Relaxed surfaces of ScCrCoO4 (Imma)

Miller indices refer to the conventional cell with roughly a = 6.1 Å, b = 6.0 Å, c = 8.5 Å. A slab's termination, or an adsorbate's site, needn't be the most stable one. Unless it was free, the lattice is the bulk crystal's, which may come from another functional.

A (110) slab (12 Co, 12 Cr, 48 O and 12 Sc atoms), relaxed in r2SCAN:
84
Lattice="8.4627 0 0 0 8.5318 0 0 0 27.6922" pbc="T T F"
Co 2.368 2.278 8.419
O 2.253 8.473 8.383
Sc 6.46 2.017 8.55
O 0.103 2.122 8.486
O 6.554 4.023 8.46
O 1.994 4.195 8.519
Sc 2.09 6.407 8.537
O 6.114 0.008 8.556
O 4.121 6.443 8.582
O 4.265 1.875 8.651
Cr 8.438 4.105 8.716
O 0.102 6.028 8.75
Cr 4.197 8.357 8.68
Co 5.341 5.174 9.428
Co 0.943 0.736 9.635
Sc 6.376 8.251 10.537
O 6.292 1.865 10.569
O 2.279 2.039 10.595
O 0.094 4.159 10.627
Sc 2.24 4.169 10.641
O 2.021 6.213 10.57
O 4.257 8.483 10.59
Cr 4.313 1.957 10.662
Cr 0.022 6.164 10.688
O 6.492 6.199 10.719
O 4.289 3.951 10.772
O 8.433 8.146 10.82
Co 7.414 2.965 11.75
Co 3.202 7.246 11.756
Sc 2.116 1.883 12.719
O 4.231 2.004 12.658
O 2.27 3.967 12.696
O 8.456 6.255 12.719
O 6.472 8.21 12.689
Cr 4.266 4.007 12.789
Sc 6.365 6.135 12.779
O 1.993 8.347 12.824
Cr 8.453 8.263 12.799
O 0.031 1.748 12.891
O 6.249 4.044 12.898
O 4.262 6.013 12.895
Co 5.326 0.787 13.822
Co 1.094 5.049 13.87
O 2.017 1.791 14.794
O 4.263 4.087 14.801
O 0.03 8.355 14.798
Cr 0.035 1.829 14.903
O 6.224 6.02 14.868
Cr 4.222 6.105 14.893
Sc 2.133 8.233 14.913
O 6.501 1.869 14.996
O -0.001 3.832 15.034
Sc 6.348 3.953 14.973
O 2.24 6.158 15.003
O 4.225 8.113 14.973
Co 3.182 2.871 15.942
Co 7.434 7.122 15.936
O 0.058 1.885 16.921
O 4.202 6.222 16.873
Cr 0.081 3.879 17.031
O 2.261 8.169 16.974
Cr 4.253 8.204 17.004
O 4.326 1.677 17.066
Sc 6.472 1.667 17.051
O 6.511 3.797 17.097
O 2.06 3.971 17.123
O 0.026 5.885 17.102
O 6.252 8.155 17.123
Sc 2.144 6.117 17.155
Co 5.174 5.1 18.057
Co 1.11 0.662 18.265
O 4.333 8.339 18.943
Cr 4.206 1.731 18.977
O 0.033 3.961 19.041
Cr 8.429 6.011 19.012
Sc 2.229 3.819 19.142
O 1.882 5.828 19.137
O 8.352 7.925 19.11
O 6.225 1.641 19.173
O 2.323 1.813 19.233
O 4.334 3.714 19.206
Sc 6.322 7.961 19.155
Co 6.6 3.558 19.274
O 6.484 5.895 19.31

A (110) slab (6 Co, 6 Cr, 24 O and 6 Sc atoms), relaxed in r2SCAN with the first 14 atoms held:
42
Lattice="6.0085 0 0 0.0488 6.0083 0 0 0 26.7442" pbc="T T F"
O 3.063 3.063 11.714
Cr 1.648 1.634 11.832
O 0.285 3.089 11.774
Sc 1.672 4.638 11.832
O 3.01 0.18 11.89
O 0.232 0.205 11.95
Co 4.685 3.159 12.898
O 1.618 1.58 13.846
O 1.67 4.81 13.906
Cr 0.178 0.176 13.964
Sc 3.182 0.176 13.964
O 4.743 1.551 14.022
O 4.795 4.78 14.082
Co 1.727 3.201 15.03
O 3.186 0.003 7.577
Sc 4.507 1.606 7.614
O 5.801 3.185 7.633
O 5.891 0.014 7.729
O 3.26 3.21 7.803
Cr 4.561 4.659 7.817
Co 1.576 0.037 8.505
O 4.568 1.738 9.646
Sc 0.194 3.076 9.605
Cr 3.133 3.096 9.716
O 4.576 4.505 9.7
O 1.704 1.666 9.815
O 1.696 4.51 9.758
Co 4.628 0.155 10.788
O 0.132 0.13 15.973
O 3.356 0.166 16.038
Sc 4.773 1.689 16.106
Cr 4.773 4.719 16.062
O 0.128 3.274 16.189
O 3.365 3.289 16.167
Co 1.738 0.229 17.264
Cr 3.177 3.282 18.075
O 4.693 4.57 18.105
O 1.822 1.93 18.192
Sc 0.377 3.306 18.211
O 4.707 2.045 18.308
O 1.856 4.625 18.333
Co 4.612 0.285 18.617

A (001) slab (12 Co, 12 Cr, 48 O and 12 Sc atoms), relaxed in r2SCAN with the first 30 atoms held:
84
Lattice="8.5318 0 0 0.2502 8.5281 0 0 0 27.5941" pbc="T T F"
Co 3.231 1.066 11.681
Co 7.622 5.33 11.681
O 8.475 0.058 12.617
O 6.518 2.074 12.617
O 4.334 4.322 12.617
O 2.377 6.338 12.617
Sc 6.399 0 12.741
Sc 0.063 2.132 12.741
Sc 2.258 4.264 12.741
Sc 4.454 6.396 12.741
O 2.139 2.19 12.864
O 0.182 4.206 12.864
O 6.53 6.454 12.864
O 4.573 8.47 12.864
Co 5.426 3.198 13.8
Co 1.285 7.462 13.8
O 0.184 2.25 14.839
O 2.137 4.146 14.839
O 4.575 6.514 14.839
O 6.528 8.41 14.839
Cr 4.266 0 14.856
O 2.254 0.118 14.874
O 4.207 2.014 14.874
Cr 2.195 2.132 14.856
Cr 0.125 4.264 14.856
O 6.645 4.382 14.874
O 8.598 6.278 14.874
Cr 6.586 6.396 14.856
Co 7.497 1.066 15.913
Co 3.356 5.33 15.913
O 4.245 0.022 8.351
O 2.28 2.045 8.422
O 8.572 4.351 8.422
O 6.607 6.375 8.351
Sc 2.108 0.073 8.598
O 6.33 2.13 8.624
Sc 4.256 2.159 8.598
Sc 6.596 4.237 8.598
O 4.523 4.266 8.624
Sc 0.212 6.323 8.598
O 2.326 6.528 8.624
O 8.776 8.397 8.624
Co 4.522 6.463 8.662
Co 6.58 8.461 8.662
Co 1.16 3.198 9.481
Cr 0.014 0.018 10.634
O 6.589 0.184 10.634
O 8.489 2.029 10.645
Cr 6.48 2.145 10.634
O 4.446 2.243 10.611
O 6.406 4.153 10.61
Cr 4.372 4.251 10.634
O 2.364 4.367 10.645
O 4.264 6.212 10.634
Cr 2.307 6.377 10.634
O 0.302 6.51 10.61
O 2.269 8.414 10.611
O 4.22 0.045 16.843
O 2.24 2.085 16.849
O 8.615 4.307 16.862
O 6.629 6.352 16.861
Sc 2.145 0.014 16.955
Sc 4.313 2.116 16.959
Sc 6.552 4.291 17.031
Sc 8.69 6.368 17.031
O 6.394 2.18 17.059
O 4.436 4.195 17.059
O 2.275 6.464 17.058
O 0.317 8.479 17.058
Co 1.155 3.203 18.166
Co 5.55 7.462 18.159
Cr 8.46 0.029 18.955
O 6.558 0.144 19.036
O 8.436 1.99 19.038
Cr 6.534 2.102 18.955
O 6.289 4.037 19.022
Cr 4.364 4.338 18.955
O 2.406 4.417 19.037
O 4.307 6.24 19.038
Cr 2.349 6.323 18.954
O 0.422 6.624 19.023
O 4.497 2.296 19.123
O 2.217 8.362 19.119
Co 3.234 1.063 19.501

A (211) slab (8 Co, 8 Cr, 32 O and 8 Sc atoms), relaxed in r2SCAN with the first 22 atoms held:
56
Lattice="6.0085 0 0 -2.9887 9.8907 0 0 0 25.1962" pbc="T T F"
Cr 1.648 1.283 10.761
Sc 4.652 1.283 10.761
Sc 0.153 6.228 10.761
Co 3.166 8.022 11.085
O 0.099 9.856 11.26
O 0.204 0.068 11.406
O -1.238 4.858 11.547
O 1.541 4.855 11.482
Cr 0.178 3.518 12.056
O 1.594 2.178 12.566
O 4.823 2.18 12.631
O 0.151 6.968 12.706
O 3.276 7.07 12.852
Co 0.209 8.904 13.027
Sc 0.202 0.807 13.351
Cr -1.292 5.752 13.351
Sc 1.712 5.752 13.351
Co 3.215 2.601 13.676
O 0.148 4.434 13.85
O 3.273 4.537 13.997
O -1.399 9.325 14.072
O 1.83 9.327 14.137
O 1.445 2.747 7.321
O 3.053 7.842 7.495
O 0.217 7.922 7.786
Sc 2.864 1.784 8.163
Sc -1.409 6.74 8.157
Co 3.057 9.582 8.152
Cr 1.702 6.751 8.307
Co 0.575 3.602 8.62
O 4.424 0.458 8.78
O 0.212 5.456 8.774
O 3.112 5.481 8.773
O 1.7 0.352 8.955
Cr 0.133 8.928 9.451
O 3.077 2.501 10.027
O -1.231 7.593 10.008
O 1.559 7.62 10.013
O 0.214 2.599 10.262
Co 3.169 4.469 10.42
Cr 3.231 8.004 14.643
O -1.39 6.645 15.128
O 1.899 6.624 15.248
O 0.222 1.529 15.32
O 3.283 1.592 15.356
Co 0.389 3.476 15.666
Co 0.25 7.27 15.882
Sc 1.739 0.223 15.98
Cr 4.73 0.255 16.004
Sc 3.276 5.211 15.961
O 3.206 8.912 16.35
O 0.302 8.966 16.505
O 2.072 3.768 16.6
O -1.219 4.06 16.593
Cr 3.665 2.633 16.921
O 4.454 1.25 17.607

A (101) slab (12 Co, 12 Cr, 48 O and 12 Sc atoms), relaxed in r2SCAN:
84
Lattice="5.9438 0 0 0 10.4442 0 0 0 29.7785" pbc="T T F"
Sc 1.486 2.595 7.604
Co 1.486 6.034 8.514
Co 4.458 0.613 8.62
O 0.102 1.699 8.592
O 2.87 1.699 8.592
O 1.486 4.067 8.803
O 3.015 6.893 8.775
O 5.901 6.893 8.775
O 4.458 4.015 8.937
O 4.458 9.307 8.93
O 1.486 9.297 8.951
Sc 4.458 5.902 9.763
Sc 1.486 0.571 9.93
Cr 2.982 8.464 9.902
Cr 5.934 8.464 9.902
Cr 3 3.276 9.985
Cr 5.916 3.276 9.985
O 1.486 2.43 11.003
O 4.458 2.458 11.048
O 4.458 7.625 11.014
O 3.052 4.866 11.083
O 5.864 4.866 11.083
O 1.486 7.695 11.069
O 0.083 10.129 11.107
O 2.889 10.129 11.107
Co 4.458 0.596 11.835
Co 1.486 5.837 11.773
Sc 4.458 4.142 12.416
Sc 1.486 9.288 12.409
Co 1.486 2.325 13.024
Co 4.458 7.561 12.997
O 3.056 3.292 13.709
O 5.859 3.292 13.709
O 0.079 8.516 13.724
O 2.893 8.516 13.724
O 1.486 0.464 13.783
O 4.458 0.491 13.813
O 1.486 5.718 13.791
O 4.458 5.699 13.776
Sc 4.458 2.294 14.889
Cr 0.005 4.907 14.884
Cr 2.967 4.907 14.884
Sc 1.486 7.516 14.889
Cr 0.005 10.126 14.894
Cr 2.967 10.126 14.894
O 1.486 4.125 15.996
O 4.458 4.098 15.966
O 1.486 9.315 15.987
O 4.458 9.334 16.003
O 3.056 1.297 16.069
O 5.859 1.297 16.069
O 0.079 6.517 16.054
O 2.893 6.517 16.054
Co 1.486 2.263 16.755
Co 4.458 7.472 16.782
Sc 4.458 0.446 17.363
Sc 1.486 5.745 17.369
Co 4.458 3.992 17.944
Co 1.486 9.195 18.006
O 4.458 2.131 18.731
O 0.083 4.904 18.671
O 2.889 4.904 18.671
O 1.486 7.337 18.709
O 3.052 10.166 18.696
O 5.864 10.166 18.696
O 1.486 2.159 18.776
O 4.458 7.408 18.764
Cr 3 1.313 19.794
Cr 5.916 1.313 19.794
Sc 1.486 4.017 19.848
Cr 2.982 6.569 19.876
Cr 5.934 6.569 19.876
Sc 4.458 9.131 20.016
O 4.458 0.574 20.841
O 1.486 5.736 20.827
O 4.458 5.726 20.849
O 1.486 0.522 20.976
O 3.015 8.14 21.004
O 5.901 8.14 21.004
O 0.102 2.889 21.187
O 2.87 2.889 21.187
Co 4.458 3.976 21.159
Co 1.486 8.999 21.264
Sc 1.486 1.994 22.174
